Relaxed surfaces of Al3GaP4 (P-43m)

Miller indices refer to the conventional cell with roughly a = 5.4 Å. A slab's termination, or an adsorbate's site, needn't be the most stable one. Unless it was free, the lattice is the bulk crystal's, which may come from another functional.

A (100) slab with NH3 added as an adsorbate (Al6Ga2H3NP8), relaxed in r2SCAN with the first 11 atoms held:
20
Lattice="5.4738 0 0 0 5.4738 0 0 0 24.8875" pbc="T T F"
Al 2.737 0 6.921
P 4.282 1.553 7
P 1.192 3.92 7
Ga 0 0 8.443
Al 2.737 2.737 8.424
P 1.381 1.366 9.826
P 4.093 4.108 9.826
Al 2.737 0 11.206
Al 0 2.737 11.181
P 4.108 1.381 12.561
P 1.366 4.093 12.561
Ga 0 0.043 13.932
Al 2.785 2.751 13.95
P 1.498 1.265 15.34
P 3.941 4.277 15.358
Al 0.245 3.038 15.835
H 1.4 5.036 16.829
N 1.242 4.08 17.221
H 2.17 3.7 17.402
H 0.731 4.192 18.089
